Relaxed surfaces of Dy4CoAl (F-43m)

Miller indices refer to the conventional cell with roughly a = 13.3 Å. A slab's termination, or an adsorbate's site, needn't be the most stable one. Unless it was free, the lattice is the bulk crystal's, which may come from another functional.

A (111) slab (8 Al, 8 Co and 32 Dy atoms, net moment 2.6 μB), relaxed in r2SCAN with the first 20 atoms held:
48
Lattice="9.3522 0 0 -4.6761 8.0992 0 0 0 28.9908" pbc="T T F"
Dy 0 3.334 11.795
Dy -1.789 6.432 11.795
Dy 1.789 6.432 11.795
Al 1.435 0.829 13.567
Al 7.917 0.829 13.567
Co 0 5.399 13.552
Al 4.676 6.442 13.567
Dy 4.676 0.662 13.685
Dy 2.911 3.719 13.685
Dy 6.441 3.719 13.685
Dy 0 3.262 15.306
Dy -1.851 6.468 15.306
Dy 1.851 6.468 15.306
Al 0 0 15.911
Dy 2.887 1.667 16.51
Dy 6.465 1.667 16.51
Dy 4.676 4.766 16.51
Co -2.049 4.216 16.898
Co 2.049 4.216 16.898
Co 0 7.766 16.898
Dy 1.775 1.025 7.719
Dy 7.577 1.025 7.719
Dy 4.676 6.049 7.719
Al 4.676 2.7 8.343
Dy -1.821 4.348 8.886
Dy 1.821 4.348 8.886
Dy 0 7.502 8.886
Co 0 2.339 9.249
Co -2.65 6.93 9.249
Co 2.65 6.93 9.249
Dy 0 0 10.646
Dy 2.912 1.681 10.768
Dy 6.44 1.681 10.768
Dy 4.676 4.737 10.768
Dy 0 5.399 18.219
Dy 0 2.023 18.533
Dy -2.924 7.088 18.533
Dy 2.924 7.088 18.533
Dy 4.676 0.606 19.449
Dy 2.863 3.747 19.449
Dy 6.49 3.747 19.449
Al 0 3.792 21.053
Al -1.392 6.203 21.053
Al 1.392 6.203 21.053
Co 4.676 2.7 21.182
Dy 1.858 1.072 21.43
Dy 7.495 1.072 21.43
Dy 4.676 5.954 21.43

A (111) slab (8 Al, 8 Co and 32 Dy atoms, net moment 0.6 μB), relaxed in r2SCAN with the first 20 atoms held:
48
Lattice="9.3522 0 0 -4.6761 8.0992 0 0 0 29.6193" pbc="T T F"
Dy -1.789 4.367 12.385
Dy 1.789 4.367 12.385
Dy 0 7.465 12.385
Co 0 2.366 12.773
Co -2.627 6.916 12.773
Co 2.627 6.916 12.773
Dy 0 0 14.203
Dy 2.911 1.681 14.313
Dy 6.441 1.681 14.313
Dy 4.676 4.738 14.313
Dy 0 3.334 15.306
Dy -1.789 6.432 15.306
Dy 1.789 6.432 15.306
Al 1.435 0.829 17.077
Al 7.917 0.829 17.077
Co 0 5.399 17.062
Al 4.676 6.442 17.077
Dy 4.676 0.662 17.195
Dy 2.911 3.719 17.195
Dy 6.441 3.719 17.195
Dy 1.862 1.075 7.811
Dy 7.491 1.075 7.811
Dy 4.676 5.95 7.811
Co 0 0 9.284
Al 4.676 1.053 9.534
Dy 0 3.371 9.538
Al 3.25 3.523 9.534
Al 6.103 3.523 9.534
Dy -1.757 6.414 9.538
Dy 1.757 6.414 9.538
Dy 1.85 1.068 11.166
Dy 7.502 1.068 11.166
Dy 4.676 5.963 11.166
Al 4.676 2.7 11.843
Dy 0 3.241 18.778
Dy -1.87 6.479 18.778
Dy 1.87 6.479 18.778
Al 0 0 19.49
Dy 2.863 1.653 20.048
Dy 6.489 1.653 20.048
Dy 4.676 4.793 20.048
Co -2.055 4.213 20.412
Co 2.055 4.213 20.412
Co 0 7.773 20.412
Dy 0 5.399 21.46
Dy 0 2.13 21.866
Dy -2.831 7.034 21.866
Dy 2.831 7.034 21.866

A (100) slab (8 Al, 8 Co and 32 Dy atoms, net moment 0.4 μB), relaxed in r2SCAN with the first 19 atoms held:
48
Lattice="9.3522 0 0 0 9.3522 0 0 0 27.7236" pbc="T T F"
Al 1.435 4.676 11.411
Al 7.917 4.676 11.411
Dy 4.676 4.676 11.615
Dy 2.887 1.789 12.426
Dy 6.465 1.789 12.426
Dy 2.887 7.563 12.426
Dy 6.465 7.563 12.426
Dy 0 0 13.236
Al 0 3.241 13.441
Al 0 6.112 13.441
Co 4.676 2.627 14.283
Co 4.676 6.725 14.283
Dy 2.825 4.676 14.423
Dy 6.527 4.676 14.423
Dy 4.676 0 14.956
Dy 1.765 1.765 15.732
Dy 7.587 1.765 15.732
Dy 1.765 7.587 15.732
Dy 7.587 7.587 15.732
Dy 1.643 0 7.8
Dy 7.71 0 7.8
Co 0 2.129 8.052
Co 0 7.223 8.052
Dy 0 4.676 8.332
Dy 2.794 2.865 9.082
Dy 6.558 2.865 9.082
Dy 2.794 6.487 9.082
Dy 6.558 6.487 9.082
Dy 4.676 0 9.908
Co 2.114 0 10.44
Co 7.238 0 10.44
Dy 0 1.818 10.512
Dy 0 7.535 10.512
Dy 0 4.676 16.578
Dy 4.676 2.794 16.999
Dy 4.676 6.558 16.999
Co 2.692 4.676 17.364
Co 6.66 4.676 17.364
Al 3.214 0 17.905
Al 6.138 0 17.905
Dy 0 0 18.199
Dy 1.869 2.866 19.02
Dy 7.483 2.866 19.02
Dy 1.869 6.486 19.02
Dy 7.483 6.486 19.02
Dy 4.676 4.676 19.685
Al 4.676 1.331 19.781
Al 4.676 8.021 19.781

A (311) slab (12 Al, 12 Co and 48 Dy atoms, net moment 1.7 μB), relaxed in r2SCAN with the first 28 atoms held:
72
Lattice="9.3522 0 0 -4.6761 15.5089 0 0 0 27.1302" pbc="T T F"
Co 4.676 9.521 11.485
Dy 0 12.343 11.658
Dy -2.887 14.307 11.687
Dy 2.887 14.307 11.687
Al 3.241 1.843 12
Al 6.112 1.843 12
Dy 0 1.756 12.185
Dy 4.676 4.817 12.316
Dy 0 6.718 12.624
Co 2.627 6.432 13.232
Co 6.725 6.432 13.232
Dy -1.765 9.683 13.163
Dy 1.765 9.683 13.163
Dy 4.676 11.61 13.213
Al 0 15.188 13.225
Co 4.676 14.273 13.725
Dy 4.676 8.166 13.895
Dy 1.789 4.021 14.15
Dy 7.563 4.021 14.15
Al 4.676 2.275 14.449
Dy 1.851 0.558 14.725
Dy 7.501 0.558 14.725
Dy -1.765 12.876 14.668
Dy 1.765 12.876 14.668
Co 0 2.472 15.472
Dy 4.676 5.294 15.646
Dy -1.789 7.258 15.675
Dy 1.789 7.258 15.675
Dy 0 3.749 7.824
Dy 2.857 5.99 7.817
Dy 6.495 5.99 7.817
Al -1.368 8.864 8.255
Al 1.368 8.864 8.255
Dy 4.676 8.91 8.292
Dy 0 11.893 8.305
Dy 4.676 13.51 8.636
Dy 1.751 0.993 9.083
Dy 7.601 0.993 9.083
Dy 4.676 3.223 9.234
Al 0 6.651 9.248
Co -1.995 13.544 9.424
Co 1.995 13.544 9.424
Co 4.676 5.838 9.636
Dy 0 15.177 10.002
Dy -2.828 11.074 10.208
Dy 2.828 11.074 10.208
Dy 1.763 4.337 10.63
Dy 7.589 4.337 10.63
Al 0 9.373 10.554
Dy 2.816 7.578 10.773
Dy 6.537 7.578 10.773
Al 3.244 10.267 15.984
Al 6.108 10.267 15.984
Dy 0 10.288 16.165
Dy 4.676 13.192 16.233
Dy 0 15.12 16.58
Co -2.524 14.774 16.936
Co 2.524 14.774 16.936
Dy 0 4.476 17.075
Dy 2.857 2.511 17.163
Dy 6.495 2.511 17.163
Al 4.676 8.06 17.278
Dy 0 0.699 17.754
Co 0 7.16 17.869
Al 4.676 10.662 18.297
Dy -2 12.562 18.251
Dy 2 12.562 18.251
Dy 2.668 5.803 18.564
Dy 6.684 5.803 18.564
Co 0 10.904 18.585
Dy -1.878 9.111 18.706
Dy 1.878 9.111 18.706

A (110) slab (12 Al, 12 Co and 48 Dy atoms, net moment 1.4 μB), relaxed in r2SCAN with the first 24 atoms held:
72
Lattice="9.3522 0 0 0 13.226 0 0 0 27.9329" pbc="T T F"
Dy 0 0.776 12.346
Dy 4.676 2.496 12.346
Co 2.627 5.164 12.346
Co 6.725 5.164 12.346
Dy 0 5.837 12.346
Dy 2.825 7.922 12.346
Dy 6.527 7.922 12.346
Dy 4.676 10.73 12.346
Al 1.435 10.934 12.346
Al 7.917 10.934 12.346
Al 0 8.905 13.782
Dy 2.911 0 14.111
Dy 6.441 0 14.111
Dy 1.789 3.307 14.135
Dy 7.563 3.307 14.135
Dy 4.676 5.304 14.197
Co 4.676 8.062 14.395
Co 0 1.449 14.973
Dy 2.887 9.92 15.233
Dy 6.465 9.92 15.233
Dy 0 11.917 15.171
Dy 1.765 6.613 15.257
Dy 7.587 6.613 15.257
Al 4.676 2.292 15.587
Dy 0 9.759 7.52
Dy 4.676 12.144 7.539
Dy 1.879 1.229 7.567
Dy 7.473 1.229 7.567
Dy 0 4.039 7.73
Dy 4.676 7.196 7.709
Al 3.297 4.252 7.834
Al 6.055 4.252 7.834
Co 2.131 11.831 8.102
Co 7.221 11.831 8.102
Al 4.676 2.21 9.049
Co 0 1.69 9.354
Dy 1.756 6.617 9.395
Dy 7.596 6.617 9.395
Dy 2.852 9.868 9.524
Dy 6.5 9.868 9.524
Dy 0 12.127 9.653
Co 4.676 7.997 10.17
Dy 1.814 3.27 10.531
Dy 7.538 3.27 10.531
Dy 4.676 5.338 10.52
Dy 2.979 13.158 10.481
Dy 6.373 13.158 10.481
Al 0 8.932 10.833
Dy 1.854 1.392 16.99
Dy 7.498 1.392 16.99
Dy 0 4.202 17.049
Dy 4.676 7.319 17.031
Dy 4.676 12.47 17.033
Al 3.226 4.321 17.065
Al 6.126 4.321 17.065
Dy 0 8.965 17.075
Co 2.127 11.867 17.219
Co 7.225 11.867 17.219
Al 4.676 2.221 18.465
Dy 0 11.939 18.657
Dy 2.886 9.876 18.789
Dy 6.466 9.876 18.789
Co 0 1.636 19.037
Dy 1.821 6.688 18.954
Dy 7.531 6.688 18.954
Co 4.676 7.653 19.529
Dy 2.796 0.027 19.766
Dy 6.557 0.027 19.766
Dy 1.773 3.272 19.791
Dy 7.579 3.272 19.791
Dy 4.676 5.121 19.801
Al 0 9.096 19.991

A (331) slab (16 Al, 16 Co and 64 Dy atoms, net moment 1.6 μB), relaxed in r2SCAN with the first 39 atoms held:
96
Lattice="9.3522 0 0 4.6761 20.3827 0 0 0 27.717" pbc="T T F"
Dy 9.352 4.007 11.923
Al 3.241 4.206 11.876
Al 6.112 4.206 11.876
Dy 9.352 12.024 11.935
Dy 7.563 16.754 11.884
Dy 11.141 16.754 11.884
Dy 2.887 10.065 12.333
Dy 6.465 10.065 12.333
Dy 1.851 1.274 12.567
Dy 7.501 1.274 12.567
Dy 6.441 13.541 12.666
Dy 12.263 13.541 12.666
Dy 9.352 19.627 13.045
Dy 1.765 6.842 13.068
Dy 7.587 6.842 13.068
Co 6.725 18.972 13.2
Co 11.979 18.972 13.2
Co 4.676 8.45 13.574
Al 4.676 2.56 13.739
Dy 4.676 16.375 13.812
Al 9.352 9.41 13.979
Dy 9.352 14.702 14.206
Dy 4.676 5.811 14.4
Co 9.352 1.881 14.529
Dy 1.789 3.881 14.919
Dy 7.563 3.881 14.919
Al 7.917 11.716 14.91
Al 10.788 11.716 14.91
Dy 4.676 11.517 14.957
Dy 4.676 19.533 14.969
Dy 7.563 17.575 15.367
Dy 11.141 17.575 15.367
Dy 2.825 8.783 15.601
Dy 6.527 8.783 15.601
Dy 2.911 0.668 15.701
Dy 6.441 0.668 15.701
Dy 9.352 6.754 16.079
Dy 6.441 14.351 16.102
Dy 12.263 14.351 16.102
Al 9.352 8.197 7.908
Dy 4.676 19.823 8.309
Dy 9.352 11.277 8.495
Co 4.676 6.976 8.689
Dy 2.852 9.296 8.876
Dy 6.501 9.296 8.876
Dy 9.352 16.905 8.932
Dy 4.676 4.421 9.003
Al 6.063 17.091 9.081
Al 12.641 17.091 9.081
Dy 1.803 2.53 9.407
Dy 7.549 2.53 9.407
Dy 1.809 6.124 9.49
Dy 7.543 6.124 9.49
Dy 7.479 14.167 9.528
Dy 11.225 14.167 9.528
Dy 4.676 12.098 10.017
Dy 7.608 19.7 10.025
Dy 11.097 19.7 10.025
Co 7.288 11.513 10.221
Co 11.416 11.513 10.221
Co 9.352 1.012 10.443
Dy 9.352 8.797 10.759
Al 4.676 15.39 10.751
Al 4.676 1.886 10.982
Dy 4.676 7.179 11.178
Co 9.352 14.79 11.329
Dy 4.676 18.752 11.438
Co 2.513 6.194 16.473
Co 6.839 6.194 16.473
Co 9.352 16.015 16.713
Al 9.352 9.983 16.779
Dy 4.676 3.266 16.965
Al 4.676 16.928 17.06
Dy 9.352 1.701 17.21
Dy 9.352 13.312 17.228
Co 4.676 9.38 17.622
Dy 4.676 6.504 17.842
Al 6.101 19.19 17.847
Al 12.603 19.19 17.847
Dy 2.814 11.387 17.97
Dy 6.538 11.387 17.97
Dy 9.352 19.117 17.951
Dy 1.788 4.521 18.457
Dy 7.564 4.521 18.457
Dy 1.899 8.111 18.596
Dy 7.453 8.111 18.596
Dy 7.506 16.351 18.671
Dy 11.198 16.351 18.671
Co 7.222 13.793 18.782
Co 11.483 13.793 18.782
Dy 4.676 14.251 19.184
Dy 2.754 1.382 19.272
Dy 6.599 1.382 19.272
Co 9.352 2.774 19.531
Al 4.676 3.883 19.769
Dy 9.352 13.539 20.346

A (211) slab (16 Al, 16 Co and 64 Dy atoms, net moment 3.9 μB), relaxed in r2SCAN with the first 42 atoms held:
96
Lattice="9.3522 0 0 0 22.9081 0 0 0 25.8057" pbc="T T F"
Dy 1.789 14.824 11.069
Dy 7.563 14.824 11.069
Dy 1.765 20.531 11.055
Dy 7.587 20.531 11.055
Co 2.049 6.799 11.22
Co 7.303 6.799 11.22
Dy 2.825 0.756 11.667
Dy 6.527 0.756 11.667
Al 0 2.495 11.694
Dy 2.887 4.266 11.703
Dy 6.465 4.266 11.703
Dy 2.911 10.013 11.717
Dy 6.441 10.013 11.717
Al 3.241 17.767 11.907
Al 6.112 17.767 11.907
Dy 0 11.902 12.102
Dy 0 17.649 12.074
Dy 0 8.392 12.174
Co 4.676 2.51 12.736
Al 4.676 15.423 12.736
Dy 4.676 20.641 12.736
Co 0 14.435 13.069
Dy 0 5.259 13.398
Dy 0 22.46 13.37
Dy 2.887 7.188 13.769
Dy 6.465 7.188 13.769
Dy 2.911 12.895 13.755
Dy 6.441 12.895 13.755
Co 2.627 22.071 13.919
Co 6.725 22.071 13.919
Dy 1.765 2.377 14.417
Dy 7.587 2.377 14.417
Dy 1.851 16.028 14.367
Dy 7.501 16.028 14.367
Al 4.676 17.767 14.394
Dy 1.789 19.538 14.403
Dy 7.563 19.538 14.403
Al 1.435 10.131 14.607
Al 7.917 10.131 14.607
Dy 4.676 4.266 14.802
Dy 4.676 10.013 14.774
Dy 4.676 0.756 14.874
Co 0 6.521 7.849
Dy 0 14.794 7.976
Dy 0 20.437 8.167
Dy 2.712 5.234 8.346
Dy 6.641 5.234 8.346
Dy 2.839 22.586 8.483
Dy 6.513 22.586 8.483
Co 2.473 14.679 8.725
Co 6.879 14.679 8.725
Dy 1.757 17.523 8.943
Dy 7.595 17.523 8.943
Dy 1.732 8.392 9
Dy 7.62 8.392 9
Dy 1.821 11.921 8.993
Dy 7.531 11.921 8.993
Al 4.676 10.075 9.181
Al 1.426 2.481 9.358
Dy 4.676 2.461 9.377
Al 7.926 2.481 9.358
Dy 4.676 19.637 9.449
Dy 4.676 16.032 9.551
Al 0 0.126 10.005
Co 0 10.236 10.105
Dy 0 5.297 10.175
Co 4.676 22.119 10.262
Dy 4.676 12.886 10.557
Dy 4.676 7.162 10.662
Al 0 7.795 15.425
Dy 0 12.945 15.351
Co 0 17.678 15.849
Co 4.676 6.839 15.985
Dy 4.676 14.77 16.029
Dy 4.676 20.481 16.216
Co 2.171 14.391 16.34
Co 7.181 14.391 16.34
Dy 1.75 5.174 16.417
Dy 7.602 5.174 16.417
Dy 1.849 22.499 16.42
Dy 7.504 22.499 16.42
Al 0 10.114 16.942
Dy 2.738 8.418 17.132
Dy 6.614 8.418 17.132
Dy 2.781 17.444 17.078
Dy 6.571 17.444 17.078
Al 3.226 2.55 17.209
Al 6.126 2.55 17.209
Co 4.676 10.216 17.25
Dy 2.701 11.943 17.208
Dy 6.651 11.943 17.208
Dy 0 19.527 17.403
Dy 0 2.409 17.533
Dy 0 15.469 17.489
Al 4.676 0.379 17.84
Dy 4.676 5.273 18.077

A (511) slab (16 Al, 16 Co and 64 Dy atoms, net moment 1.7 μB), relaxed in r2SCAN with the first 43 atoms held:
96
Lattice="9.3522 0 0 -4.6761 24.2977 0 0 0 25.3216" pbc="T T F"
Al 4.676 11.004 10.797
Dy 4.676 22.16 10.822
Dy 0 24.086 10.813
Dy 2.911 2.801 10.858
Dy 6.441 2.801 10.858
Al -3.241 19.174 10.998
Al 3.241 19.174 10.998
Dy -1.789 16.12 11.189
Dy 1.789 16.12 11.189
Dy 0 19.119 11.195
Dy 1.851 9.355 11.352
Dy 7.501 9.355 11.352
Dy 4.676 14.178 11.482
Co -2.627 23.903 11.46
Co 2.627 23.903 11.46
Dy 0 1.425 11.829
Dy 2.911 6.198 11.819
Dy 6.441 6.198 11.819
Co 0 11.366 11.775
Al 4.676 17.241 12.561
Dy -1.789 21.676 12.761
Dy 1.789 21.676 12.761
Dy 0 13.71 13.137
Co 0 16.421 13.204
Al 4.676 20.003 13.342
Dy 0 6.862 13.367
Dy 4.676 8.788 13.358
Dy 2.911 11.8 13.404
Dy 6.441 11.8 13.404
Al 1.435 3.876 13.544
Al 7.917 3.876 13.544
Dy 2.887 0.822 13.735
Dy 6.465 0.822 13.735
Dy 4.676 3.82 13.74
Dy -1.851 18.355 13.897
Dy 1.851 18.355 13.897
Co 2.049 8.605 14.006
Co 7.303 8.605 14.006
Dy 4.676 23.177 14.028
Co 0 20.365 14.32
Dy 0 10.424 14.375
Dy -2.911 15.197 14.364
Dy 2.911 15.197 14.364
Dy 1.809 3.618 7.801
Dy 7.54 3.618 7.802
Dy 4.676 19.927 8.141
Dy 4.677 13.248 8.218
Dy -1.749 17.703 8.231
Dy 1.749 17.704 8.231
Dy 0 14.753 8.285
Co 4.677 22.303 8.305
Al 4.676 2.063 8.42
Al 3.307 10.205 8.615
Al 6.045 10.205 8.614
Dy 1.789 7.241 8.689
Dy 7.562 7.241 8.689
Dy 0 10.273 8.674
Dy 1.767 0.308 8.865
Dy 7.586 0.307 8.865
Dy 4.675 5.124 8.946
Co -2.668 15.033 9.076
Co 2.669 15.032 9.078
Co -0.001 2.402 9.221
Dy -1.848 21.357 9.21
Dy 1.848 21.357 9.21
Dy 4.676 16.721 9.392
Al 4.677 8.246 10.044
Dy -1.854 12.676 10.249
Dy 1.854 12.677 10.249
Dy 0 4.76 10.566
Co 0.001 7.487 10.567
Al 0.001 1.911 15.2
Dy 2.813 6.397 15.3
Dy 6.539 6.396 15.296
Dy 0.003 22.644 15.547
Al 0.002 4.743 15.742
Co 4.67 1.121 15.868
Dy 0 15.925 15.932
Dy 4.677 17.632 15.928
Al -1.438 12.897 15.99
Al 1.435 12.9 15.993
Dy -2.889 20.659 15.979
Dy 2.891 20.657 15.978
Co 4.678 4.724 16.126
Dy 2.796 9.927 16.226
Dy 6.557 9.924 16.23
Dy 4.675 13.013 16.298
Co -2.147 17.82 16.307
Co 2.148 17.816 16.307
Dy 2.744 3.104 16.475
Dy 6.61 3.099 16.473
Dy 0.006 7.916 16.623
Dy 2.7 24.15 16.821
Dy -2.687 24.152 16.82
Dy 0.001 19.219 16.85
Al 0 11.05 17.299
